Relaxed structures: I4/mmm Bi2O2Se(101) on P-6m2 GaSe(0001)

2 cells of Bi2O2Se(101) on 4 of GaSe(0001), with [010] along [11-20]; the film is strained by +1.5% and −3.2% in the plane and +1.1% along its normal. The learned potential PET-MAD placed the film on the substrate, for up to three pairs of terminations. DFT then relaxed up to 6 Å on each side of the interface, with the rest of the substrate held and the rest of the film rigid, and the same atoms of each slab alone.

The interface (24 Bi, 32 Ga, 24 O and 44 Se atoms), relaxed in r2SCAN+rVV10:
124
Lattice="3.7598 0 0 0 13.0243 0 0 0 67.2" pbc="T T F"
Se 3.759 0.003 7.178
Se 1.879 3.259 7.178
Se 3.759 6.515 7.178
Se 1.879 9.771 7.178
Ga 3.758 2.173 8.34
Ga 1.878 5.429 8.34
Ga 3.758 8.685 8.34
Ga 1.878 11.941 8.34
Ga 0.001 2.171 10.78
Ga 1.881 5.427 10.78
Ga 0.001 8.683 10.78
Ga 1.881 11.939 10.78
Se 0 0 11.941
Se 1.88 3.256 11.941
Se 0 6.512 11.941
Se 1.88 9.768 11.941
Se 1.88 1.085 15.208
Se 0 4.341 15.208
Se 1.88 7.598 15.208
Se 0 10.854 15.208
Ga 0 0 16.366
Ga 1.88 3.256 16.366
Ga 0 6.512 16.366
Ga 1.88 9.768 16.366
Ga 0 0 18.798
Ga 1.88 3.256 18.798
Ga 0 6.512 18.798
Ga 1.88 9.768 18.798
Se 1.88 1.085 19.956
Se 0 4.341 19.956
Se 1.88 7.598 19.956
Se 0 10.854 19.956
Se 0 0 23.223
Se 1.88 3.256 23.223
Se 0 6.512 23.223
Se 1.88 9.768 23.223
Ga 0 2.171 24.381
Ga 1.88 5.427 24.381
Ga 0 8.683 24.381
Ga 1.88 11.939 24.381
Ga 0 2.171 26.812
Ga 1.88 5.427 26.812
Ga 0 8.683 26.812
Ga 1.88 11.939 26.812
Se 0 0 27.969
Se 1.88 3.256 27.969
Se 0 6.512 27.969
Se 1.88 9.768 27.969
Se 1.88 1.085 31.236
Se 0 4.341 31.236
Se 1.88 7.598 31.236
Se 0 10.854 31.236
Ga 0 0.003 32.392
Ga 1.88 3.254 32.394
Ga 0 6.516 32.396
Ga 1.88 9.763 32.384
Ga 1.879 3.236 34.831
Ga 0.001 6.509 34.828
Ga 1.881 9.731 34.81
Ga 0 13.023 34.824
Se 0.001 10.825 35.941
Se 1.88 1.064 36.011
Se 3.759 4.331 35.976
Se 1.88 7.584 36.004
Bi 1.821 5.436 39.139
Bi 3.698 12.048 39.148
O 3.7 4.133 39.345
O 1.819 10.745 39.298
Se 3.701 7.379 40.204
Se 1.819 0.924 40.301
O 3.7 11.145 41.134
O 1.82 4.615 41.16
Bi 1.82 9.933 41.342
Bi 3.7 3.391 41.389
Bi 1.821 6.395 42.773
Bi 3.7 12.91 42.783
O 1.819 11.561 43.05
O 3.7 5.067 43.068
Se 1.819 2.064 44.039
Se 3.7 8.59 44.008
O 1.82 5.687 44.922
O 3.7 12.199 44.922
Bi 3.701 4.438 45.315
Bi 1.821 10.95 45.315
Bi 3.702 0.974 46.417
Bi 1.822 7.486 46.417
O 3.7 6.228 46.809
O 1.821 12.74 46.809
Se 1.818 3.287 47.736
Se 3.698 9.799 47.736
O 3.7 0.369 48.664
O 1.82 6.881 48.664
Bi 3.701 5.633 49.056
Bi 1.821 12.145 49.056
Bi 3.702 2.168 50.159
Bi 1.822 8.681 50.159
O 1.821 0.911 50.551
O 3.7 7.423 50.551
Se 1.818 4.482 51.477
Se 3.698 10.994 51.477
O 3.7 1.564 52.406
O 1.82 8.076 52.406
Bi 1.821 0.315 52.798
Bi 3.701 6.827 52.798
Bi 3.702 3.363 53.9
Bi 1.822 9.875 53.9
O 1.821 2.105 54.293
O 3.7 8.617 54.293
Se 1.818 5.676 55.219
Se 3.698 12.189 55.219
O 3.701 2.728 56.15
O 1.821 9.24 56.15
Bi 1.826 1.393 56.445
Bi 3.706 7.905 56.445
Bi 3.7 4.406 57.828
Bi 1.82 10.918 57.828
O 1.82 3.159 58.057
O 3.7 9.671 58.057
Se 3.704 0.357 58.909
Se 1.824 6.869 58.909
O 3.699 3.597 59.884
O 1.819 10.109 59.884
Bi 1.814 2.31 60.056
Bi 3.694 8.822 60.056

The strained slab of I4/mmm Bi2O2Se(101) alone (24 Bi, 24 O and 12 Se atoms), relaxed in r2SCAN+rVV10:
60
Lattice="3.7598 0 0 0 13.0243 0 0 0 34.56" pbc="T T F"
Bi 1.819 5.443 6.811
Bi 3.7 11.956 6.81
O 3.699 4.152 6.997
O 1.82 10.665 6.997
Se 1.819 0.845 7.935
Se 3.699 7.357 7.935
O 1.819 4.589 8.812
O 3.699 11.102 8.811
Bi 3.699 3.376 9.043
Bi 1.819 9.888 9.043
Bi 1.821 6.365 10.449
Bi 3.701 12.877 10.449
O 3.7 5.019 10.727
O 1.819 11.531 10.727
Se 1.819 2.039 11.691
Se 3.699 8.552 11.691
O 1.82 5.647 12.592
O 3.7 12.159 12.592
Bi 3.701 4.398 12.984
Bi 1.821 10.91 12.984
Bi 3.702 0.934 14.087
Bi 1.822 7.446 14.087
O 3.701 6.188 14.479
O 1.821 12.701 14.479
Se 1.818 3.248 15.405
Se 3.698 9.76 15.405
O 3.7 0.33 16.334
O 1.82 6.842 16.334
Bi 3.701 5.593 16.726
Bi 1.821 12.105 16.726
Bi 3.702 2.129 17.828
Bi 1.822 8.641 17.828
O 1.821 0.871 18.221
O 3.701 7.383 18.221
Se 1.818 4.442 19.147
Se 3.698 10.954 19.147
O 3.7 1.524 20.075
O 1.82 8.036 20.075
Bi 1.821 0.275 20.468
Bi 3.701 6.787 20.468
Bi 3.702 3.323 21.57
Bi 1.822 9.835 21.57
O 1.821 2.066 21.963
O 3.701 8.578 21.963
Se 1.818 5.637 22.889
Se 3.698 12.149 22.889
O 3.701 2.688 23.82
O 1.822 9.2 23.82
Bi 1.826 1.354 24.115
Bi 3.706 7.866 24.115
Bi 3.7 4.366 25.498
Bi 1.82 10.878 25.498
O 1.82 3.119 25.727
O 3.7 9.631 25.727
Se 3.704 0.317 26.579
Se 1.824 6.829 26.579
O 3.699 3.557 27.554
O 1.819 10.069 27.554
Bi 1.814 2.271 27.726
Bi 3.694 8.783 27.726

The interface (24 Bi, 32 Ga, 24 O and 44 Se atoms), relaxed in r2SCAN+rVV10:
124
Lattice="3.7598 0 0 0 13.0243 0 0 0 67.2" pbc="T T F"
Se 1.879 1.089 7.178
Se 3.759 4.345 7.178
Se 1.879 7.601 7.178
Se 3.759 10.857 7.178
Ga 3.757 0.003 8.34
Ga 1.877 3.259 8.34
Ga 3.757 6.515 8.34
Ga 1.877 9.771 8.34
Ga 0.001 0 10.781
Ga 1.881 3.256 10.781
Ga 0.001 6.512 10.781
Ga 1.881 9.768 10.781
Se 1.88 1.085 11.942
Se 0 4.341 11.942
Se 1.88 7.598 11.942
Se 0 10.854 11.942
Se 0 0 15.209
Se 1.88 3.256 15.209
Se 0 6.512 15.209
Se 1.88 9.768 15.209
Ga 0 2.171 16.366
Ga 1.88 5.427 16.366
Ga 0 8.683 16.366
Ga 1.88 11.939 16.366
Ga 0 2.171 18.797
Ga 1.88 5.427 18.797
Ga 0 8.683 18.797
Ga 1.88 11.939 18.797
Se 0 0 19.954
Se 1.88 3.256 19.954
Se 0 6.512 19.954
Se 1.88 9.768 19.954
Se 1.88 1.085 23.221
Se 0 4.341 23.221
Se 1.88 7.598 23.221
Se 0 10.854 23.221
Ga 0 0 24.38
Ga 1.88 3.256 24.38
Ga 0 6.512 24.38
Ga 1.88 9.768 24.38
Ga 0 0 26.811
Ga 1.88 3.256 26.811
Ga 0 6.512 26.811
Ga 1.88 9.768 26.811
Se 1.88 1.085 27.97
Se 0 4.341 27.97
Se 1.88 7.598 27.97
Se 0 10.854 27.97
Se 0 0 31.236
Se 1.88 3.256 31.236
Se 0 6.512 31.236
Se 1.88 9.768 31.236
Ga 0 2.167 32.386
Ga 1.88 5.43 32.392
Ga 0 8.681 32.395
Ga 1.88 11.942 32.394
Ga 3.759 2.143 34.813
Ga 1.882 5.423 34.824
Ga 0.003 8.667 34.831
Ga 1.879 11.935 34.826
Se 1.88 3.232 35.951
Se 0.002 6.494 36.007
Se 1.882 9.76 35.979
Se 0 13.015 35.997
Bi 2.037 4.566 39.138
Bi 0.155 10.977 39.138
O 0.155 3.262 39.292
O 2.036 9.677 39.346
Se 2.034 12.923 40.201
Se 0.157 6.464 40.291
O 2.035 3.666 41.127
O 0.156 10.157 41.16
Bi 0.156 2.454 41.335
Bi 2.036 8.935 41.39
Bi 2.036 5.429 42.776
Bi 0.158 11.941 42.769
O 0.156 4.081 43.045
O 2.037 10.612 43.064
Se 2.036 1.111 44.004
Se 0.156 7.61 44.033
O 2.036 4.721 44.918
O 0.156 11.233 44.918
Bi 0.158 3.472 45.31
Bi 2.037 9.984 45.31
Bi 0.158 0.008 46.412
Bi 2.038 6.52 46.412
O 0.157 5.262 46.805
O 2.037 11.774 46.805
Se 2.034 2.321 47.731
Se 0.154 8.833 47.731
O 2.036 5.915 48.659
O 0.156 12.428 48.659
Bi 0.158 4.666 49.052
Bi 2.037 11.179 49.052
Bi 0.158 1.202 50.154
Bi 2.038 7.715 50.154
O 0.157 6.457 50.547
O 2.037 12.969 50.547
Se 2.034 3.516 51.473
Se 0.154 10.028 51.473
O 0.156 0.598 52.401
O 2.036 7.11 52.401
Bi 0.158 5.861 52.794
Bi 2.037 12.373 52.794
Bi 0.158 2.397 53.896
Bi 2.038 8.909 53.896
O 2.037 1.139 54.288
O 0.157 7.651 54.288
Se 2.034 4.71 55.215
Se 0.154 11.222 55.215
O 0.158 1.761 56.145
O 2.038 8.274 56.145
Bi 2.043 0.427 56.441
Bi 0.163 6.939 56.441
Bi 0.156 3.44 57.823
Bi 2.036 9.952 57.823
O 2.036 2.193 58.053
O 0.156 8.705 58.053
Se 2.04 5.903 58.905
Se 0.16 12.415 58.905
O 0.155 2.631 59.88
O 2.035 9.143 59.88
Bi 2.031 1.344 60.051
Bi 0.151 7.856 60.051
